Relaxed structures from a DFT study of Sb on Ge's site at the 30° Shockley partial in Ge (Fd-3m)

They can include metastable forms and reference structures, such as a clean host or a free molecule. Learned potentials proposed many of the starting structures, and made any amorphous part.

The defect in the dipole's cell (Ge575Sb, net moment 1 μB), relaxed in r2SCAN:
576
Lattice="21.4749 -19.7064 0.976 20.3655 19.7064 -0.8394 0 0 16.0607" pbc="T T T"
Ge 12.523 9.407 -0.326
Ge 28.771 10.256 -0.283
Ge 17.226 6.144 -0.161
Ge 26.492 6.967 -0.196
Ge 26.472 9.416 -0.202
Ge 14.859 10.229 -0.207
Ge 14.891 12.698 -0.177
Ge 21.941 2.862 -0.058
Ge 17.279 3.686 -0.095
Ge 24.242 3.689 -0.087
Ge 24.187 6.143 -0.14
Ge 19.547 6.959 -0.135
Ge 19.529 9.417 -0.146
Ge 21.848 10.235 -0.145
Ge 21.856 12.693 -0.112
Ge 17.23 13.516 -0.116
Ge 24.17 13.516 -0.143
Ge 24.209 15.972 -0.073
Ge 17.309 15.977 -0.021
Ge 19.641 16.811 -0.008
Ge 15.198 0.404 0.071
Ge 22.041 0.407 0.056
Ge 12.934 -0.43 0.154
Ge 12.968 -2.9 0.285
Ge 26.876 -2.861 0.258
Ge 29.326 -6.955 0.426
Ge 10.747 -6.3 0.458
Ge 31.661 -6.1 0.541
Ge 10.74 -3.894 0.458
Ge 31.69 -3.604 0.483
Ge 8.41 -7.02 0.582
Ge 6.144 -2.894 0.703
Ge 34.056 -2.826 0.907
Ge 6.203 -0.41 0.878
Ge 3.947 0.429 0.977
Ge 41.301 -0.423 1.114
Ge 39.018 0.422 1.178
Ge 4.232 2.886 1.199
Ge 6.6 3.686 1.277
Ge 34.271 -0.375 1.353
Ge 6.646 6.152 1.366
Ge 34.563 3.778 1.497
Ge 34.583 6.216 1.539
Ge 8.996 6.936 1.58
Ge 11.348 10.263 1.645
Ge 32.259 3.005 1.713
Ge 29.957 7.014 1.667
Ge 29.943 9.453 1.692
Ge 9.6 -0.653 1.793
Ge 11.436 2.808 1.753
Ge 13.756 3.666 1.835
Ge 13.715 6.13 1.752
Ge 27.664 6.163 1.799
Ge 16.042 6.956 1.831
Ge 16.035 9.419 1.814
Ge 25.314 10.232 1.816
Ge 25.315 12.68 1.843
Ge 18.458 2.863 1.936
Ge 25.416 2.87 1.919
Ge 20.769 3.682 1.938
Ge 27.706 3.71 1.852
Ge 20.713 6.138 1.882
Ge 23.025 6.957 1.869
Ge 23.004 9.411 1.858
Ge 18.363 10.236 1.86
Ge 18.381 12.697 1.894
Ge 20.706 13.518 1.907
Ge 30.093 -0.386 2.003
Ge 25.547 0.414 2.008
Ge 20.765 15.976 1.989
Ge 23.084 16.808 1.963
Ge 16.285 -0.42 2.132
Ge 23.248 -0.415 2.052
Ge 11.749 0.382 2.135
Ge 18.583 0.409 2.087
Ge 18.767 -16.812 2.193
Ge 21.089 -15.983 2.17
Ge 21.138 -13.525 2.245
Ge 21.061 -3.689 2.201
Ge 16.417 -2.875 2.22
Ge 23.372 -2.869 2.204
Ge 16.525 -12.682 2.305
Ge 23.464 -12.708 2.26
Ge 16.524 -10.234 2.33
Ge 23.478 -10.247 2.291
Ge 18.835 -9.417 2.289
Ge 25.807 -9.433 2.34
Ge 18.81 -6.963 2.275
Ge 25.795 -6.969 2.317
Ge 14.171 -6.163 2.345
Ge 21.122 -6.145 2.263
Ge 14.126 -3.71 2.289
Ge 28.082 -3.679 2.305
Ge 28.123 -6.145 2.402
Ge 9.583 -3.009 2.432
Ge 30.4 -2.814 2.393
Ge 32.242 0.649 2.352
Ge 30.494 -10.284 2.51
Ge 11.895 -9.457 2.454
Ge 11.881 -7.019 2.478
Ge 32.849 -6.956 2.582
Ge 7.256 -6.216 2.61
Ge 7.28 -3.778 2.655
Ge 35.196 -6.165 2.79
Ge 7.578 0.375 2.8
Ge 35.251 -3.698 2.891
Ge 37.619 -2.893 2.961
Ge 2.834 -0.425 2.979
Ge 0.551 0.419 3.041
Ge 37.899 -0.434 3.176
Ge 35.643 0.407 3.277
Ge 7.801 2.824 3.266
Ge 35.699 2.892 3.448
Ge 10.176 6.077 3.623
Ge 33.428 7.018 3.566
Ge 10.172 3.581 3.686
Ge 31.097 3.891 3.686
Ge 31.091 6.297 3.687
Ge 12.511 6.934 3.729
Ge 12.518 9.419 3.682
Ge 28.789 10.239 3.731
Ge 26.502 6.977 3.814
Ge 26.477 9.426 3.811
Ge 14.854 10.239 3.807
Ge 14.878 12.712 3.837
Ge 14.951 2.85 3.885
Ge 28.867 2.899 3.853
Ge 17.272 3.678 3.924
Ge 24.249 3.688 3.924
Ge 17.22 6.137 3.856
Ge 24.198 6.143 3.872
Ge 19.542 6.955 3.882
Ge 19.529 9.414 3.868
Ge 21.848 10.235 3.87
Ge 21.864 12.694 3.9
Ge 17.218 13.519 3.904
Ge 24.181 13.516 3.87
Ge 24.234 15.974 3.937
Ge 28.9 0.428 3.98
Ge 21.948 2.865 3.954
Ge 17.274 15.981 3.993
Ge 19.612 16.81 4.009
Ge 19.791 -0.413 4.082
Ge 26.636 -0.411 4.066
Ge 15.074 0.399 4.121
Ge 22.087 0.411 4.056
Ge 22.22 -16.816 4.17
Ge 17.636 -15.976 4.224
Ge 24.559 -15.987 4.191
Ge 17.588 -3.695 4.227
Ge 24.552 -3.695 4.233
Ge 19.887 -2.868 4.195
Ge 12.766 -0.457 4.233
Ge 17.67 -13.519 4.292
Ge 24.618 -13.526 4.271
Ge 19.986 -12.7 4.262
Ge 26.958 -12.717 4.338
Ge 19.991 -10.242 4.292
Ge 15.366 -9.419 4.347
Ge 22.311 -9.426 4.295
Ge 15.343 -6.97 4.339
Ge 22.289 -6.968 4.279
Ge 24.61 -6.153 4.307
Ge 17.648 -6.148 4.284
Ge 12.971 -2.903 4.308
Ge 26.866 -2.86 4.269
Ge 13.067 -10.259 4.43
Ge 26.984 -10.247 4.361
Ge 29.334 -6.951 4.434
Ge 29.323 -9.435 4.486
Ge 10.7 -6.17 4.483
Ge 31.671 -6.093 4.542
Ge 10.683 -3.708 4.49
Ge 31.69 -3.598 4.46
Ge 8.408 -7.02 4.599
Ge 6.191 -2.924 4.709
Ge 6.402 -0.458 4.823
Ge 34.078 -2.853 4.893
Ge 4.101 0.409 4.94
Ge 32.312 0.643 4.917
Ge 41.231 -0.424 5.173
Ge 38.945 0.418 5.248
Ge 4.255 2.877 5.202
Ge 34.449 -0.419 5.255
Ge 6.615 3.678 5.272
Ge 6.656 6.148 5.369
Ge 34.585 3.783 5.475
Ge 34.591 6.219 5.546
Ge 32.291 2.995 5.592
Ge 9.002 6.936 5.589
Ge 29.952 7.021 5.734
Ge 29.943 9.457 5.735
Ge 11.346 10.267 5.659
Ge 11.404 2.79 5.782
Ge 13.704 6.118 5.767
Ge 27.657 6.171 5.817
Ge 16.034 6.949 5.846
Ge 16.031 9.415 5.824
Ge 25.313 10.227 5.833
Ge 30.26 -0.357 5.904
Ge 18.464 2.863 5.949
Ge 25.409 2.874 5.941
Ge 13.738 3.648 5.853
Ge 27.696 3.721 5.851
Ge 20.716 6.138 5.894
Ge 23.028 6.956 5.879
Ge 23.003 9.41 5.872
Ge 18.361 10.231 5.872
Ge 18.384 12.692 5.902
Ge 25.31 12.675 5.865
Ge 20.71 13.517 5.917
Ge 20.773 3.683 5.951
Ge 20.772 15.976 5.988
Ge 23.094 16.81 5.964
Ge 16.324 -0.422 6.097
Ge 23.217 -0.415 6.098
Ge 18.612 0.41 6.069
Ge 25.505 0.418 6.067
Ge 18.754 -16.815 6.216
Ge 21.079 -15.983 6.192
Ge 21.052 -3.691 6.214
Ge 16.424 -2.877 6.228
Ge 23.357 -2.869 6.212
Ge 21.131 -13.524 6.263
Ge 16.53 -12.679 6.313
Ge 23.458 -12.703 6.279
Ge 16.525 -10.231 6.344
Ge 23.478 -10.242 6.306
Ge 18.835 -9.417 6.305
Ge 18.808 -6.963 6.295
Ge 25.801 -6.962 6.329
Ge 21.119 -6.146 6.28
Ge 14.134 -3.713 6.311
Ge 28.094 -3.662 6.309
Ge 11.575 0.356 6.258
Ge 11.896 -9.459 6.441
Ge 25.808 -9.428 6.355
Ge 11.886 -7.023 6.441
Ge 14.178 -6.166 6.353
Ge 28.132 -6.133 6.405
Ge 30.423 -2.793 6.37
Ge 30.494 -10.284 6.521
Ge 32.84 -6.951 6.594
Ge 7.249 -6.222 6.632
Ge 9.55 -2.998 6.583
Ge 7.257 -3.786 6.705
Ge 35.184 -6.158 6.815
Ge 35.229 -3.688 6.92
Ge 2.902 -0.423 6.933
Ge 7.391 0.412 6.925
Ge 37.591 -2.884 6.986
Ge 0.617 0.419 7.008
Ge 37.746 -0.414 7.241
Ge 9.529 -0.646 7.257
Ge 7.763 2.845 7.3
Ge 35.445 0.456 7.353
Ge 35.655 2.921 7.471
Ge 10.166 6.08 7.642
Ge 33.431 7.019 7.577
Ge 10.153 3.587 7.708
Ge 31.155 3.706 7.683
Ge 31.14 6.168 7.693
Ge 12.507 6.929 7.742
Ge 12.52 9.41 7.688
Ge 28.772 10.256 7.748
Ge 26.492 6.967 7.834
Ge 26.472 9.416 7.829
Ge 14.857 10.233 7.82
Ge 14.886 12.704 7.843
Ge 29.05 0.48 7.908
Ge 14.966 2.852 7.896
Ge 28.859 2.92 7.851
Ge 17.279 3.686 7.936
Ge 24.242 3.69 7.942
Ge 17.226 6.144 7.868
Ge 24.188 6.143 7.89
Ge 19.547 6.959 7.896
Ge 19.529 9.417 7.883
Ge 21.848 10.235 7.885
Ge 21.856 12.693 7.917
Ge 17.226 13.517 7.91
Ge 24.171 13.515 7.887
Ge 26.753 -0.402 8.044
Ge 21.941 2.862 7.972
Ge 17.3 15.979 7.987
Ge 24.209 15.972 7.957
Ge 19.635 16.81 8.011
Ge 19.743 -0.416 8.112
Ge 15.199 0.404 8.102
Ge 22.04 0.407 8.085
Ge 22.235 -16.816 8.175
Ge 17.614 -15.979 8.244
Ge 24.572 -15.99 8.195
Ge 17.583 -3.692 8.246
Ge 24.539 -3.689 8.235
Ge 19.884 -2.87 8.214
Ge 12.935 -0.43 8.184
Ge 17.659 -13.521 8.309
Ge 24.624 -13.529 8.278
Ge 19.978 -12.702 8.28
Ge 26.964 -12.726 8.347
Ge 19.99 -10.244 8.307
Ge 22.31 -9.426 8.31
Ge 22.293 -6.967 8.293
Ge 17.638 -6.147 8.302
Ge 24.614 -6.149 8.318
Ge 12.97 -2.9 8.316
Ge 26.852 -2.858 8.257
Ge 26.983 -10.254 8.373
Ge 13.05 -10.241 8.445
Ge 15.36 -9.425 8.363
Ge 15.333 -6.975 8.358
Ge 29.324 -6.955 8.443
Ge 31.678 -3.595 8.444
Ge 29.321 -9.439 8.499
Ge 10.748 -6.3 8.489
Ge 10.742 -3.894 8.489
Ge 8.411 -7.02 8.613
Ge 31.657 -6.093 8.557
Ge 6.144 -2.895 8.733
Ge 34.043 -2.825 8.928
Ge 6.203 -0.41 8.907
Ge 3.947 0.428 9.006
Ge 41.299 -0.424 9.14
Ge 39.016 0.422 9.2
Ge 4.231 2.885 9.229
Ge 6.6 3.685 9.307
Ge 34.271 -0.376 9.378
Ge 6.645 6.151 9.395
Ge 34.561 3.778 9.52
Ge 34.583 6.216 9.566
Ge 8.995 6.934 9.609
Ge 32.257 3.006 9.742
Ge 29.957 7.014 9.698
Ge 29.944 9.453 9.723
Ge 11.352 10.247 9.668
Ge 9.6 -0.652 9.824
Ge 11.435 2.809 9.784
Ge 13.714 6.132 9.778
Ge 27.665 6.163 9.829
Ge 16.033 9.42 9.84
Ge 25.314 10.23 9.847
Ge 25.415 2.872 9.949
Ge 13.755 3.667 9.864
Ge 27.706 3.71 9.879
Ge 20.713 6.138 9.912
Ge 16.042 6.956 9.86
Ge 23.026 6.957 9.899
Ge 23.004 9.411 9.889
Ge 18.362 10.237 9.888
Ge 18.381 12.698 9.92
Ge 25.315 12.679 9.874
Ge 20.706 13.519 9.935
Ge 30.068 -0.327 10.006
Ge 25.544 0.417 10.034
Ge 18.458 2.863 9.967
Ge 20.77 3.682 9.969
Ge 20.76 15.977 10.013
Ge 23.081 16.808 9.99
Ge 23.246 -0.415 10.081
Ge 18.585 0.409 10.118
Ge 18.766 -16.812 10.219
Ge 21.088 -15.984 10.198
Ge 21.061 -3.69 10.231
Ge 23.371 -2.869 10.231
Ge 30.28 -2.759 10.25
Ge 16.286 -0.42 10.163
Ge 11.749 0.383 10.165
Ge 21.136 -13.526 10.274
Ge 16.525 -12.683 10.334
Ge 23.462 -12.71 10.29
Ge 23.475 -10.249 10.32
Ge 18.835 -9.418 10.319
Ge 18.81 -6.964 10.306
Ge 25.787 -6.974 10.345
Ge 21.123 -6.145 10.292
Ge 14.127 -3.71 10.321
Ge 28.011 -3.692 10.311
Ge 16.419 -2.875 10.252
Ge 16.524 -10.234 10.359
Ge 25.803 -9.438 10.367
Ge 14.172 -6.163 10.375
Ge 28.117 -6.156 10.418
Ge 32.245 0.646 10.376
Ge 30.491 -10.287 10.536
Ge 11.896 -9.457 10.484
Ge 11.881 -7.019 10.509
Ge 9.583 -3.009 10.463
Ge 32.86 -6.976 10.581
Ge 7.256 -6.216 10.641
Ge 7.279 -3.778 10.686
Ge 35.203 -6.168 10.823
Ge 7.577 0.375 10.831
Ge 35.283 -3.699 10.889
Ge 37.641 -2.89 10.982
Ge 2.832 -0.426 11.008
Ge 0.548 0.417 11.069
Ge 37.903 -0.429 11.203
Ge 35.652 0.424 11.291
Ge 7.799 2.823 11.297
Ge 35.703 2.905 11.472
Ge 33.429 7.017 11.595
Ge 10.171 3.581 11.717
Ge 31.1 3.889 11.718
Ge 10.175 6.076 11.653
Ge 31.093 6.296 11.718
Ge 12.521 9.414 11.712
Ge 12.512 6.931 11.759
Ge 26.504 6.973 11.846
Ge 26.478 9.423 11.843
Ge 14.857 10.234 11.838
Ge 28.789 10.239 11.762
Ge 14.95 2.852 11.916
Ge 28.866 2.905 11.885
Ge 17.219 6.138 11.885
Ge 24.199 6.142 11.903
Ge 19.541 6.956 11.912
Ge 19.527 9.415 11.898
Ge 21.847 10.236 11.9
Ge 14.886 12.707 11.867
Ge 21.863 12.695 11.93
Ge 17.224 13.519 11.934
Ge 24.181 13.516 11.9
Ge 28.893 0.436 12.013
Ge 21.949 2.864 11.986
Ge 17.272 3.678 11.954
Ge 24.251 3.687 11.956
Ge 17.283 15.981 12.023
Ge 24.229 15.975 11.966
Ge 19.617 16.81 12.039
Ge 19.792 -0.413 12.114
Ge 26.631 -0.405 12.096
Ge 22.09 0.41 12.088
Ge 22.217 -16.818 12.198
Ge 24.556 -15.991 12.221
Ge 19.892 -2.868 12.228
Ge 15.073 0.401 12.151
Ge 17.641 -15.972 12.252
Ge 17.672 -13.516 12.321
Ge 24.613 -13.532 12.301
Ge 19.987 -12.699 12.292
Ge 19.992 -10.241 12.323
Ge 22.311 -9.426 12.325
Ge 22.288 -6.968 12.31
Ge 24.61 -6.154 12.337
Ge 17.649 -6.148 12.315
Ge 17.591 -3.694 12.259
Ge 24.546 -3.696 12.264
Ge 12.971 -2.902 12.338
Ge 26.856 -2.854 12.301
Ge 12.766 -0.456 12.263
Ge 26.952 -12.726 12.369
Ge 26.972 -10.259 12.39
Ge 15.367 -9.419 12.378
Ge 15.344 -6.97 12.37
Sb 31.719 -3.593 12.436
Ge 13.068 -10.26 12.46
Ge 29.313 -9.461 12.517
Ge 29.295 -6.981 12.465
Ge 10.7 -6.171 12.513
Ge 10.683 -3.708 12.521
Ge 8.407 -7.02 12.63
Ge 31.668 -6.26 12.586
Ge 6.187 -2.924 12.738
Ge 6.4 -0.459 12.853
Ge 32.316 0.635 12.941
Ge 34.271 -2.804 12.954
Ge 4.099 0.407 12.971
Ge 41.232 -0.424 13.203
Ge 4.253 2.876 13.232
Ge 34.484 -0.367 13.293
Ge 38.947 0.42 13.277
Ge 6.614 3.675 13.303
Ge 6.654 6.145 13.401
Ge 34.588 3.781 13.507
Ge 32.293 2.99 13.623
Ge 34.591 6.218 13.577
Ge 9.001 6.93 13.621
Ge 11.351 10.241 13.699
Ge 11.403 2.791 13.814
Ge 13.703 6.119 13.8
Ge 29.952 7.02 13.765
Ge 29.943 9.457 13.766
Ge 30.256 -0.337 13.944
Ge 13.737 3.649 13.885
Ge 27.7 3.713 13.891
Ge 20.716 6.139 13.924
Ge 27.659 6.165 13.851
Ge 16.034 6.948 13.877
Ge 23.027 6.956 13.91
Ge 16.032 9.413 13.856
Ge 23.002 9.41 13.902
Ge 18.362 10.231 13.903
Ge 25.312 10.227 13.863
Ge 18.386 12.692 13.935
Ge 25.309 12.675 13.896
Ge 20.712 13.517 13.948
Ge 18.463 2.864 13.979
Ge 25.41 2.872 13.974
Ge 20.773 3.683 13.982
Ge 20.77 15.976 14.023
Ge 23.093 16.81 13.996
Ge 16.323 -0.421 14.128
Ge 23.22 -0.416 14.131
Ge 18.613 0.41 14.1
Ge 25.509 0.416 14.105
Ge 18.754 -16.812 14.246
Ge 21.079 -15.983 14.222
Ge 21.058 -3.691 14.25
Ge 21.132 -13.524 14.294
Ge 16.532 -12.68 14.344
Ge 23.458 -12.704 14.309
Ge 23.477 -10.243 14.337
Ge 18.836 -9.417 14.336
Ge 18.809 -6.963 14.326
Ge 21.121 -6.146 14.312
Ge 14.133 -3.713 14.342
Ge 28.073 -3.672 14.344
Ge 16.424 -2.876 14.259
Ge 23.367 -2.87 14.253
Ge 11.574 0.357 14.289
Ge 16.525 -10.231 14.375
Ge 25.808 -9.431 14.387
Ge 25.796 -6.965 14.362
Ge 14.178 -6.166 14.383
Ge 28.13 -6.143 14.448
Ge 11.896 -9.46 14.471
Ge 11.886 -7.024 14.471
Ge 30.378 -2.755 14.517
Ge 30.492 -10.291 14.557
Ge 9.549 -2.998 14.612
Ge 32.858 -6.983 14.663
Ge 7.248 -6.222 14.662
Ge 7.255 -3.786 14.734
Ge 35.2 -6.17 14.849
Ge 35.284 -3.703 15
Ge 37.628 -2.882 15.031
Ge 2.901 -0.423 14.965
Ge 0.617 0.419 15.039
Ge 7.39 0.412 14.956
Ge 9.528 -0.646 15.287
Ge 37.756 -0.41 15.275
Ge 7.763 2.845 15.33
Ge 35.461 0.471 15.406
Ge 35.662 2.934 15.508
Ge 33.432 7.017 15.609
Ge 10.152 3.586 15.74
Ge 31.157 3.703 15.715
Ge 10.167 6.079 15.675
Ge 31.14 6.167 15.722
Ge 12.507 6.927 15.78
Ge 14.965 2.852 15.927
Ge 28.865 2.908 15.895
Ge 29.064 0.464 15.975
Ge 19.743 -0.416 16.142
Ge 26.761 -0.407 16.08
Ge 22.235 -16.816 16.207
Ge 24.572 -15.99 16.226
Ge 19.884 -2.87 16.246
Ge 17.621 -15.974 16.276
Ge 17.662 -13.517 16.34
Ge 24.624 -13.529 16.309
Ge 19.981 -12.7 16.311
Ge 19.992 -10.242 16.339
Ge 22.312 -9.424 16.342
Ge 22.294 -6.965 16.325
Ge 17.638 -6.148 16.332
Ge 17.582 -3.693 16.276
Ge 24.556 -3.688 16.278
Ge 26.964 -12.726 16.379
Ge 26.984 -10.254 16.405
Ge 15.36 -9.426 16.394
Ge 15.332 -6.976 16.388
Ge 24.617 -6.148 16.353
Ge 13.05 -10.243 16.476
Ge 29.322 -9.44 16.533
